Relaxed structures from a DFT study of interstitial F at the metastable form of the coincidence interface of Al-terminated θ-CuAl2(001) with Ta-terminated WC-type TaN(0001)

They can include metastable forms and reference structures, such as a clean host or a free molecule. Learned potentials proposed many of the starting structures, and made any amorphous part.

A slab (Al62Cu31FN45Ta60), relaxed in r2SCAN with the first 48 atoms held:
199
Lattice="6.0007 6.0007 0 -12.0015 6.0007 0 0 0 35.87" pbc="T T F"
N 1.967 2.003 13.746
N -9.244 5.205 13.701
N -1.64 5.608 13.749
N 5.959 5.995 13.748
N -4.458 6.418 13.737
N -7.236 7.208 13.728
N -5.248 9.198 13.729
N -0.849 2.811 13.8
N -3.647 3.6 13.75
N 3.955 4.006 13.758
N -6.449 4.395 13.77
N 1.171 4.793 13.791
N 3.167 6.791 13.792
N 0.359 7.603 13.777
N -2.434 8.411 13.771
Ta -2.058 4.021 15.233
Ta -4.83 4.807 15.187
Ta -7.667 5.622 15.172
Ta -0.032 5.969 15.22
Ta -10.415 6.375 15.155
Ta -2.847 6.792 15.186
Ta 1.994 7.993 15.224
Ta -8.406 8.381 15.191
Ta -3.663 9.628 15.174
Ta -6.42 10.367 15.196
Ta -1.217 1.165 15.271
Ta 0.796 3.179 15.269
Ta 2.786 5.175 15.32
Ta -5.641 7.603 15.251
Ta -0.816 8.777 15.311
Cu -6.507 4.689 17.241
Cu -2.725 8.471 17.238
Cu -9.609 7.434 17.337
Cu -5.468 11.582 17.341
Cu -2.266 2.542 17.418
Cu -0.575 4.23 17.422
Al -4.4 3.554 17.631
Al -8.997 4.958 17.6
Al -4.42 6.395 17.588
Al -1.588 6.365 17.612
Al 1.157 6.792 17.597
Al -7.696 9.639 17.56
Al -7.13 7.01 17.697
Al -5.054 9.099 17.7
Al 0.059 1.906 17.804
Al 1.781 4.058 17.799
Al 3.898 6.176 17.794
Al -0.806 8.773 18.719
Ta -1.244 1.205 6.514
Ta 0.756 3.206 6.514
Ta -2.041 4.003 6.514
Ta -4.84 4.802 6.507
Ta 2.757 5.206 6.515
Ta -7.642 5.603 6.5
Ta -0.041 6.003 6.515
Ta -10.445 6.406 6.503
Ta -2.84 6.802 6.507
Ta -5.642 7.604 6.5
Ta 1.959 8.003 6.515
Ta -8.445 8.406 6.504
Ta -0.84 8.802 6.508
Ta -3.642 9.604 6.5
Ta -6.445 10.406 6.504
N 1.955 2.007 7.98
N -0.843 2.805 7.99
N -3.642 3.603 7.987
N 3.955 4.007 7.981
N -6.442 4.402 7.979
N 1.157 4.805 7.99
N -9.245 5.205 7.973
N -1.641 5.603 7.987
N 5.955 6.007 7.98
N -4.442 6.403 7.979
N 3.157 6.805 7.991
N -7.245 7.206 7.974
N 0.359 7.604 7.989
N -2.441 8.404 7.979
N -5.245 9.206 7.974
Ta -1.239 1.199 9.416
Ta 0.762 3.2 9.416
Ta -2.037 3.998 9.415
Ta -4.837 4.797 9.406
Ta 2.762 5.2 9.417
Ta -7.637 5.598 9.396
Ta -0.036 5.998 9.416
Ta -10.44 6.4 9.399
Ta -2.836 6.798 9.406
Ta -5.637 7.599 9.397
Ta 1.964 7.998 9.416
Ta -8.439 8.401 9.401
Ta -0.836 8.798 9.41
Ta -3.637 9.599 9.396
Ta -6.439 10.401 9.402
N -9.241 5.202 10.846
N 1.957 2.007 10.859
N -0.841 2.802 10.879
N -3.64 3.599 10.87
N 3.957 4.005 10.863
N -6.441 4.398 10.861
N 1.161 4.802 10.88
N -1.638 5.602 10.87
N 5.955 6.005 10.86
N -4.441 6.402 10.858
N 3.16 6.801 10.881
N -7.241 7.203 10.851
N 0.36 7.602 10.876
N -2.436 8.402 10.862
N -5.242 9.202 10.851
Ta -1.239 1.201 12.338
Ta 0.761 3.2 12.336
Ta -2.037 3.999 12.325
Ta -4.84 4.798 12.311
Ta 2.763 5.199 12.34
Ta -7.637 5.597 12.295
Ta -0.035 6 12.329
Ta -10.441 6.402 12.293
Ta -2.836 6.801 12.311
Ta -5.639 7.6 12.303
Ta 1.962 7.997 12.33
Ta -8.439 8.402 12.305
Ta -0.837 8.799 12.333
Ta -3.636 9.598 12.295
Ta -6.441 10.401 12.306
Cu -3.438 1.897 19.334
Cu -8.822 8.334 19.339
Cu -6.388 10.78 19.316
Cu -5.938 5.182 19.442
Cu 0.033 5.394 19.355
Cu -3.202 7.894 19.439
Al -1.933 3.876 19.849
Al -10.271 6.227 19.892
Al -1.144 1.064 20.364
Al 0.888 3.111 20.391
Al -8.306 4.286 20.609
Al -7.064 7.115 20.65
Al -5.137 9.055 20.62
Al -5.155 3.082 20.737
Al 3.765 4.2 20.736
Al -3.874 5.844 20.704
Al 1.913 6.037 20.728
Al -1.11 7.135 20.751
Cu -3.071 2.144 21.677
Cu -0.178 5.058 21.72
Cu -9.172 8.036 21.688
Cu -6.063 11.15 21.666
Cu -6.132 5.1 21.817
Cu -3.142 8.111 21.804
Al 0.824 1.155 22.891
Al -1.07 3.043 22.889
Al 1.878 4.122 22.938
Al 3.863 6.08 22.914
Al -7.054 9.029 22.911
Al -4.061 10.192 22.941
Al -4.061 4.173 22.995
Al -8.169 6.049 23.01
Al -2.194 6.052 23.017
Al -5.166 7.109 22.97
Al 0.802 7.146 22.972
Al -1.123 9.092 22.995
Cu -3.115 2.084 24.085
Cu -9.135 8.102 24.112
Cu -6.121 11.123 24.096
Cu -0.149 5.113 24.162
Cu -3.156 8.11 24.205
Cu -6.144 5.103 24.265
Al -5.162 3.003 25.173
Al 3.847 4.109 25.214
Al -2.181 4.162 25.218
Al -5.234 9.071 25.171
Al -1.084 1.143 25.274
Al 0.787 3.049 25.26
Al 1.917 6.014 25.26
Al -10.066 6.069 25.259
Al -7.114 7.147 25.349
Al -1.144 7.147 25.315
Al -8.223 4.141 25.419
Al -4.121 6.058 25.399
Cu -3.225 2.033 26.571
Cu -3.363 8.13 26.6
Cu -9.119 8.185 26.628
Cu -6.174 10.99 26.578
Cu -6.133 4.817 26.75
Cu -0.127 5.219 26.734
Al -3.768 4.173 27.438
Al 0.829 1.044 27.547
Al -1.181 3.043 27.518
Al 0.304 7.864 27.494
Al -8.132 6.098 27.601
Cu 4.405 6.618 27.721
Al -6.065 8.607 27.701
Al -4.093 10.383 27.672
Al -2.176 6.32 27.789
Al 1.325 3.613 27.911
Al 3.844 4.271 27.955
Al 2.045 6.135 28.069
Al -4.891 6.374 28.14
Al -1.682 9.37 28.108
F -7.214 9.21 29.061
Al -3.721 8.309 29.33

A slab (Al62Cu31FN45Ta60), relaxed in r2SCAN with the first 48 atoms held:
199
Lattice="6.0007 6.0007 0 -12.0015 6.0007 0 0 0 35.87" pbc="T T F"
N 1.967 2.003 13.746
N -9.244 5.205 13.701
N -1.64 5.608 13.749
N 5.959 5.995 13.748
N -4.458 6.418 13.737
N -7.236 7.208 13.728
N -5.248 9.198 13.729
N -0.849 2.811 13.8
N -3.647 3.6 13.75
N 3.955 4.006 13.758
N -6.449 4.395 13.77
N 1.171 4.793 13.791
N 3.167 6.791 13.792
N 0.359 7.603 13.777
N -2.434 8.411 13.771
Ta -2.058 4.021 15.233
Ta -4.83 4.807 15.187
Ta -7.667 5.622 15.172
Ta -0.032 5.969 15.22
Ta -10.415 6.375 15.155
Ta -2.847 6.792 15.186
Ta 1.994 7.993 15.224
Ta -8.406 8.381 15.191
Ta -3.663 9.628 15.174
Ta -6.42 10.367 15.196
Ta -1.217 1.165 15.271
Ta 0.796 3.179 15.269
Ta 2.786 5.175 15.32
Ta -5.641 7.603 15.251
Ta -0.816 8.777 15.311
Cu -6.507 4.689 17.241
Cu -2.725 8.471 17.238
Cu -9.609 7.434 17.337
Cu -5.468 11.582 17.341
Cu -2.266 2.542 17.418
Cu -0.575 4.23 17.422
Al -4.4 3.554 17.631
Al -8.997 4.958 17.6
Al -4.42 6.395 17.588
Al -1.588 6.365 17.612
Al 1.157 6.792 17.597
Al -7.696 9.639 17.56
Al -7.13 7.01 17.697
Al -5.054 9.099 17.7
Al 0.059 1.906 17.804
Al 1.781 4.058 17.799
Al 3.898 6.176 17.794
Al -0.806 8.773 18.719
Ta -1.244 1.205 6.514
Ta 0.756 3.206 6.514
Ta -2.042 4.003 6.514
Ta -4.841 4.802 6.507
Ta 2.757 5.206 6.515
Ta -7.642 5.603 6.5
Ta -0.041 6.003 6.515
Ta -10.445 6.406 6.503
Ta -2.84 6.802 6.507
Ta -5.642 7.604 6.5
Ta 1.959 8.003 6.515
Ta -8.445 8.406 6.504
Ta -0.84 8.802 6.508
Ta -3.642 9.604 6.5
Ta -6.445 10.406 6.504
N 1.955 2.007 7.98
N -0.843 2.805 7.99
N -3.642 3.602 7.987
N 3.955 4.007 7.981
N -6.442 4.402 7.979
N 1.157 4.805 7.99
N -9.245 5.205 7.973
N -1.641 5.603 7.987
N 5.955 6.007 7.98
N -4.442 6.403 7.978
N 3.157 6.805 7.991
N -7.245 7.206 7.974
N 0.358 7.604 7.989
N -2.441 8.404 7.979
N -5.245 9.206 7.974
Ta -1.239 1.199 9.416
Ta 0.762 3.2 9.416
Ta -2.037 3.998 9.415
Ta -4.837 4.797 9.406
Ta 2.762 5.2 9.417
Ta -7.637 5.598 9.396
Ta -0.036 5.998 9.416
Ta -10.44 6.4 9.399
Ta -2.836 6.798 9.406
Ta -5.637 7.599 9.397
Ta 1.964 7.998 9.416
Ta -8.439 8.401 9.401
Ta -0.836 8.798 9.41
Ta -3.637 9.599 9.396
Ta -6.439 10.401 9.402
N -9.241 5.202 10.846
N 1.957 2.007 10.859
N -0.841 2.802 10.879
N -3.64 3.599 10.87
N 3.957 4.005 10.863
N -6.441 4.398 10.861
N 1.161 4.802 10.88
N -1.638 5.602 10.87
N 5.956 6.005 10.86
N -4.441 6.402 10.858
N 3.16 6.801 10.881
N -7.241 7.203 10.851
N 0.36 7.602 10.875
N -2.436 8.402 10.861
N -5.242 9.202 10.851
Ta -1.239 1.201 12.338
Ta 0.761 3.2 12.336
Ta -2.037 3.999 12.325
Ta -4.84 4.797 12.311
Ta 2.763 5.199 12.34
Ta -7.637 5.597 12.295
Ta -0.035 6 12.329
Ta -10.441 6.402 12.293
Ta -2.837 6.801 12.311
Ta -5.639 7.6 12.303
Ta 1.962 7.997 12.33
Ta -8.439 8.402 12.305
Ta -0.837 8.799 12.333
Ta -3.636 9.598 12.295
Ta -6.441 10.401 12.306
Cu -3.441 1.904 19.344
Cu -8.824 8.338 19.331
Cu -6.386 10.779 19.31
Cu -5.931 5.189 19.442
Cu 0.036 5.394 19.358
Cu -3.213 7.881 19.438
Al -1.929 3.879 19.849
Al -10.266 6.228 19.895
Al -1.152 1.074 20.363
Al 0.883 3.12 20.387
Al -8.297 4.274 20.596
Al -7.069 7.12 20.642
Al -5.143 9.055 20.614
Al -5.164 3.086 20.747
Al 3.754 4.217 20.717
Al -3.859 5.824 20.719
Al 1.903 6.05 20.744
Al -1.121 7.134 20.752
Cu -6.062 11.164 21.645
Cu -3.085 2.152 21.704
Cu -0.187 5.067 21.733
Cu -9.178 8.048 21.669
Cu -6.134 5.11 21.817
Cu -3.153 8.111 21.802
Al 0.818 1.171 22.87
Al -1.082 3.054 22.913
Al 1.875 4.136 22.934
Al 3.859 6.095 22.913
Al -7.075 9.057 22.897
Al -4.062 10.199 22.922
Al -4.078 4.17 23.035
Al -8.177 6.062 22.99
Al -2.202 6.061 23.042
Al -5.176 7.121 22.969
Al 0.784 7.171 22.991
Al -1.131 9.098 22.996
Cu -3.127 2.094 24.125
Cu -9.136 8.123 24.083
Cu -6.125 11.134 24.06
Cu -0.159 5.122 24.179
Cu -3.168 8.116 24.208
Cu -6.146 5.114 24.257
Al -5.232 9.082 25.139
Al 3.79 4.192 25.193
Al -10.052 6.07 25.219
Al -1.067 1.145 25.269
Al -5.187 3.025 25.263
Al 0.8 3.058 25.262
Al -2.174 4.156 25.26
Al 1.846 6.08 25.304
Al -7.12 7.158 25.303
Al -1.126 7.186 25.325
Al -8.198 4.129 25.415
Al -4.106 6.044 25.417
Cu -6.112 11.005 26.506
Cu -3.21 1.987 26.623
Cu -3.379 8.116 26.623
Cu -9.103 8.176 26.575
Cu -6.122 4.98 26.74
Cu -0.084 5.175 26.759
Al -1.119 2.974 27.511
Al -3.799 4.122 27.464
Al 0.936 0.977 27.581
Al -8.171 6.103 27.564
Al 0.349 7.717 27.601
Al -6.025 8.497 27.604
Al -2.133 6.269 27.736
Cu 4.499 6.556 27.717
Al -4.08 10.361 27.696
Al 1.404 3.549 27.917
Al 4.027 4.116 27.951
Al -1.591 9.335 28.026
Al 2.227 5.994 28.108
Al -4.773 6.324 28.289
F 1.177 6.994 29.167
Al -3.671 8.351 29.344

A slab (Al62Cu31FN45Ta60), relaxed in r2SCAN with the first 48 atoms held:
199
Lattice="6.0007 6.0007 0 -12.0015 6.0007 0 0 0 35.87" pbc="T T F"
N 1.967 2.003 13.746
N -9.244 5.205 13.701
N -1.64 5.608 13.749
N 5.959 5.995 13.748
N -4.458 6.418 13.737
N -7.236 7.208 13.728
N -5.248 9.198 13.729
N -0.849 2.811 13.8
N -3.647 3.6 13.75
N 3.955 4.006 13.758
N -6.449 4.395 13.77
N 1.171 4.793 13.791
N 3.167 6.791 13.792
N 0.359 7.603 13.777
N -2.434 8.411 13.771
Ta -2.058 4.021 15.233
Ta -4.83 4.807 15.187
Ta -7.667 5.622 15.172
Ta -0.032 5.969 15.22
Ta -10.415 6.375 15.155
Ta -2.847 6.792 15.186
Ta 1.994 7.993 15.224
Ta -8.406 8.381 15.191
Ta -3.663 9.628 15.174
Ta -6.42 10.367 15.196
Ta -1.217 1.165 15.271
Ta 0.796 3.179 15.269
Ta 2.786 5.175 15.32
Ta -5.641 7.603 15.251
Ta -0.816 8.777 15.311
Cu -6.507 4.689 17.241
Cu -2.725 8.471 17.238
Cu -9.609 7.434 17.337
Cu -5.468 11.582 17.341
Cu -2.266 2.542 17.418
Cu -0.575 4.23 17.422
Al -4.4 3.554 17.631
Al -8.997 4.958 17.6
Al -4.42 6.395 17.588
Al -1.588 6.365 17.612
Al 1.157 6.792 17.597
Al -7.696 9.639 17.56
Al -7.13 7.01 17.697
Al -5.054 9.099 17.7
Al 0.059 1.906 17.804
Al 1.781 4.058 17.799
Al 3.898 6.176 17.794
Al -0.806 8.773 18.719
Ta -1.244 1.205 6.514
Ta 0.756 3.206 6.514
Ta -2.042 4.003 6.514
Ta -4.841 4.802 6.507
Ta 2.757 5.206 6.514
Ta -7.642 5.603 6.5
Ta -0.041 6.003 6.515
Ta -10.445 6.406 6.503
Ta -2.84 6.802 6.507
Ta -5.642 7.604 6.5
Ta 1.959 8.003 6.515
Ta -8.445 8.406 6.504
Ta -0.84 8.802 6.508
Ta -3.642 9.604 6.5
Ta -6.445 10.406 6.504
N 1.955 2.007 7.98
N -0.843 2.805 7.99
N -3.642 3.603 7.987
N 3.955 4.007 7.981
N -6.442 4.402 7.979
N 1.157 4.805 7.99
N -9.245 5.205 7.973
N -1.641 5.603 7.987
N 5.955 6.007 7.98
N -4.442 6.403 7.978
N 3.157 6.805 7.99
N -7.245 7.206 7.973
N 0.359 7.604 7.988
N -2.441 8.404 7.979
N -5.245 9.206 7.974
Ta -1.239 1.199 9.416
Ta 0.762 3.2 9.416
Ta -2.037 3.998 9.415
Ta -4.837 4.797 9.405
Ta 2.762 5.2 9.417
Ta -7.637 5.598 9.396
Ta -0.036 5.998 9.416
Ta -10.44 6.4 9.399
Ta -2.836 6.798 9.405
Ta -5.637 7.599 9.397
Ta 1.964 7.998 9.416
Ta -8.439 8.401 9.401
Ta -0.836 8.798 9.41
Ta -3.637 9.599 9.396
Ta -6.439 10.401 9.402
N -9.241 5.202 10.846
N 1.957 2.007 10.859
N -0.841 2.802 10.879
N -3.64 3.599 10.87
N 3.957 4.005 10.863
N -6.441 4.398 10.861
N 1.161 4.802 10.88
N -1.638 5.602 10.87
N 5.956 6.005 10.86
N -4.441 6.402 10.858
N 3.16 6.801 10.881
N -7.241 7.203 10.851
N 0.36 7.602 10.875
N -2.436 8.402 10.861
N -5.242 9.202 10.851
Ta -1.239 1.201 12.337
Ta 0.761 3.2 12.336
Ta -2.037 3.999 12.325
Ta -4.84 4.798 12.311
Ta 2.763 5.2 12.34
Ta -7.637 5.597 12.295
Ta -0.035 6 12.329
Ta -10.441 6.402 12.293
Ta -2.837 6.801 12.311
Ta -5.639 7.6 12.303
Ta 1.962 7.997 12.33
Ta -8.439 8.402 12.305
Ta -0.837 8.799 12.333
Ta -3.636 9.598 12.295
Ta -6.441 10.401 12.306
Cu 0.04 5.408 19.341
Cu -8.818 8.335 19.33
Cu -6.392 10.787 19.31
Cu -3.441 1.901 19.356
Cu -3.225 7.871 19.431
Cu -5.936 5.17 19.453
Al -1.918 3.866 19.836
Al -10.27 6.229 19.886
Al -1.16 1.077 20.379
Al 0.894 3.111 20.375
Al -8.309 4.272 20.585
Al -7.084 7.104 20.649
Al -5.159 9.054 20.608
Al 3.753 4.215 20.719
Al -3.87 5.8 20.719
Al -1.134 7.127 20.749
Al -5.177 3.067 20.766
Al 1.886 6.042 20.755
Cu -6.069 11.168 21.646
Cu -3.12 2.123 21.734
Cu -0.235 5.025 21.677
Cu -9.174 8.051 21.677
Cu -6.157 5.094 21.827
Cu -3.169 8.109 21.788
Al 0.83 1.173 22.876
Al -1.115 3.01 22.904
Al 1.853 4.132 22.912
Al 3.845 6.083 22.93
Al -7.075 9.073 22.904
Al -4.07 10.207 22.911
Al -2.269 6.025 23.003
Al -8.19 6.073 23.009
Al -5.206 7.113 22.959
Al 0.771 7.15 23.011
Al -1.148 9.085 23.003
Al -4.131 4.117 23.083
Cu -0.218 5.09 24.068
Cu -9.129 8.155 24.114
Cu -6.12 11.155 24.065
Cu -3.154 2.049 24.182
Cu -3.198 8.1 24.173
Cu -6.17 5.096 24.268
Al -5.217 9.121 25.142
Al 0.801 3.07 25.249
Al -2.257 4.099 25.248
Al 3.826 4.237 25.192
Al -10.052 6.12 25.241
Al -1.083 1.149 25.324
Al 1.794 6.015 25.327
Al -7.111 7.183 25.307
Al -1.178 7.158 25.301
Al -5.206 2.985 25.402
Al -8.223 4.148 25.4
Al -4.141 6.035 25.404
Cu -0.331 5.076 26.497
Cu -6.05 11.094 26.534
Cu -3.365 8.114 26.569
Cu -6.165 4.988 26.745
Cu -9.025 8.361 26.665
Cu -3.215 1.938 26.757
Al -3.874 4.127 27.52
Al 1.031 1.2 27.585
Al -1.119 3.063 27.591
Al -8.157 6.21 27.599
Al 0.494 7.151 27.559
Al -6.146 8.615 27.555
Al -3.981 10.378 27.649
Al -2.187 6.232 27.725
Cu -1.325 0.703 27.817
Al 1.43 4.086 27.783
Al -1.353 9.053 27.8
Al 4.029 4.389 27.966
Al -4.85 6.439 28.203
Al 2.575 6.427 28.956
Al -3.497 8.336 29.267
F 2.519 6.754 30.584

A slab (Al62Cu31FN45Ta60), relaxed in r2SCAN with the first 48 atoms held:
199
Lattice="6.0007 6.0007 0 -12.0015 6.0007 0 0 0 35.87" pbc="T T F"
N 1.967 2.003 13.746
N -9.244 5.205 13.701
N -1.64 5.608 13.749
N 5.959 5.995 13.748
N -4.458 6.418 13.737
N -7.236 7.208 13.728
N -5.248 9.198 13.729
N -0.849 2.811 13.8
N -3.647 3.6 13.75
N 3.955 4.006 13.758
N -6.449 4.395 13.77
N 1.171 4.793 13.791
N 3.167 6.791 13.792
N 0.359 7.603 13.777
N -2.434 8.411 13.771
Ta -2.058 4.021 15.233
Ta -4.83 4.807 15.187
Ta -7.667 5.622 15.172
Ta -0.032 5.969 15.22
Ta -10.415 6.375 15.155
Ta -2.847 6.792 15.186
Ta 1.994 7.993 15.224
Ta -8.406 8.381 15.191
Ta -3.663 9.628 15.174
Ta -6.42 10.367 15.196
Ta -1.217 1.165 15.271
Ta 0.796 3.179 15.269
Ta 2.786 5.175 15.32
Ta -5.641 7.603 15.251
Ta -0.816 8.777 15.311
Cu -6.507 4.689 17.241
Cu -2.725 8.471 17.238
Cu -9.609 7.434 17.337
Cu -5.468 11.582 17.341
Cu -2.266 2.542 17.418
Cu -0.575 4.23 17.422
Al -4.4 3.554 17.631
Al -8.997 4.958 17.6
Al -4.42 6.395 17.588
Al -1.588 6.365 17.612
Al 1.157 6.792 17.597
Al -7.696 9.639 17.56
Al -7.13 7.01 17.697
Al -5.054 9.099 17.7
Al 0.059 1.906 17.804
Al 1.781 4.058 17.799
Al 3.898 6.176 17.794
Al -0.806 8.773 18.719
Ta -1.244 1.205 6.514
Ta 0.756 3.206 6.514
Ta -2.042 4.003 6.514
Ta -4.841 4.802 6.507
Ta 2.757 5.206 6.515
Ta -7.642 5.603 6.5
Ta -0.041 6.003 6.515
Ta -10.445 6.406 6.503
Ta -2.84 6.802 6.507
Ta -5.642 7.604 6.5
Ta 1.959 8.003 6.515
Ta -8.445 8.406 6.504
Ta -0.84 8.802 6.508
Ta -3.642 9.604 6.5
Ta -6.445 10.406 6.504
N 1.955 2.007 7.98
N -0.843 2.805 7.99
N -3.642 3.602 7.987
N 3.955 4.007 7.981
N -6.442 4.402 7.979
N 1.157 4.805 7.99
N -9.245 5.205 7.973
N -1.641 5.603 7.987
N 5.955 6.007 7.98
N -4.442 6.403 7.978
N 3.157 6.805 7.991
N -7.245 7.206 7.974
N 0.358 7.604 7.989
N -2.441 8.404 7.979
N -5.245 9.206 7.974
Ta -1.239 1.199 9.416
Ta 0.762 3.2 9.416
Ta -2.037 3.998 9.415
Ta -4.837 4.797 9.406
Ta 2.762 5.2 9.417
Ta -7.637 5.598 9.396
Ta -0.036 5.998 9.416
Ta -10.44 6.4 9.399
Ta -2.836 6.798 9.405
Ta -5.637 7.599 9.397
Ta 1.964 7.998 9.416
Ta -8.439 8.401 9.401
Ta -0.836 8.798 9.41
Ta -3.637 9.599 9.396
Ta -6.439 10.401 9.402
N -9.241 5.201 10.846
N 1.957 2.007 10.859
N -0.841 2.802 10.879
N -3.64 3.599 10.87
N 3.957 4.005 10.863
N -6.441 4.398 10.861
N 1.161 4.802 10.88
N -1.638 5.602 10.87
N 5.956 6.005 10.86
N -4.441 6.402 10.858
N 3.16 6.801 10.881
N -7.241 7.203 10.851
N 0.36 7.602 10.875
N -2.436 8.402 10.862
N -5.242 9.202 10.851
Ta -1.239 1.201 12.338
Ta 0.761 3.2 12.336
Ta -2.037 3.999 12.325
Ta -4.84 4.797 12.311
Ta 2.763 5.2 12.34
Ta -7.637 5.597 12.295
Ta -0.035 6 12.329
Ta -10.441 6.402 12.293
Ta -2.837 6.801 12.311
Ta -5.639 7.6 12.303
Ta 1.962 7.997 12.33
Ta -8.439 8.402 12.305
Ta -0.837 8.799 12.333
Ta -3.636 9.598 12.295
Ta -6.441 10.401 12.306
Cu -3.444 1.899 19.335
Cu -8.815 8.33 19.333
Cu -6.386 10.771 19.306
Cu 0.028 5.395 19.362
Cu -3.201 7.89 19.442
Cu -5.944 5.184 19.451
Al -1.934 3.876 19.846
Al -10.264 6.218 19.89
Al -1.143 1.062 20.349
Al 0.882 3.112 20.384
Al -8.29 4.28 20.607
Al -5.14 9.043 20.616
Al -5.157 3.089 20.748
Al 3.759 4.204 20.722
Al -3.883 5.853 20.72
Al 1.91 6.042 20.734
Al -7.057 7.115 20.661
Al -1.115 7.138 20.764
Cu -6.056 11.152 21.639
Cu -3.061 2.157 21.673
Cu -0.179 5.06 21.737
Cu -9.182 8.034 21.667
Cu -6.128 5.1 21.844
Cu -3.144 8.113 21.814
Al 0.816 1.163 22.874
Al -1.076 3.061 22.926
Al 1.875 4.119 22.943
Al 3.862 6.073 22.898
Al -7.059 9.019 22.886
Al -4.053 10.194 22.92
Al -4.049 4.182 23.014
Al -8.165 6.04 23.004
Al -2.198 6.054 23.046
Al -5.152 7.087 23.013
Al 0.79 7.149 22.97
Al -1.127 9.101 23.022
Cu -6.118 11.125 24.045
Cu -3.099 2.085 24.067
Cu -9.147 8.098 24.084
Cu -0.162 5.099 24.186
Cu -3.152 8.12 24.227
Cu -6.132 5.096 24.339
Al -5.249 9.083 25.118
Al -1.053 1.147 25.242
Al -5.132 2.982 25.152
Al 3.837 4.123 25.174
Al 1.892 6.035 25.234
Al -10.04 6.056 25.236
Al 0.811 3.044 25.275
Al -1.134 7.137 25.316
Al -7.143 7.175 25.273
Al -2.131 4.109 25.365
Al -4.067 6.006 25.422
Al -8.188 4.112 25.468
Cu -3.189 2.033 26.516
Cu -6.141 11.001 26.503
Cu -3.486 8.149 26.628
Cu -9.097 8.154 26.633
Cu -0.131 5.181 26.787
Cu -6.035 4.593 26.904
Al 0.824 1.033 27.544
Al 0.342 7.913 27.49
Al -7.991 6.069 27.593
Cu 4.408 6.551 27.636
Al -6.125 8.548 27.584
Al -3.622 4.132 27.687
Al -4.096 10.443 27.679
Al -1.175 2.96 27.774
Al -2.14 6.475 27.793
Al 1.364 3.584 27.929
Al 3.927 4.182 27.926
Al 2.076 6.111 27.995
Al -4.853 6.341 28.145
Al -1.746 9.31 28.191
F -2.42 3.542 29.019
Al -3.85 8.365 29.372
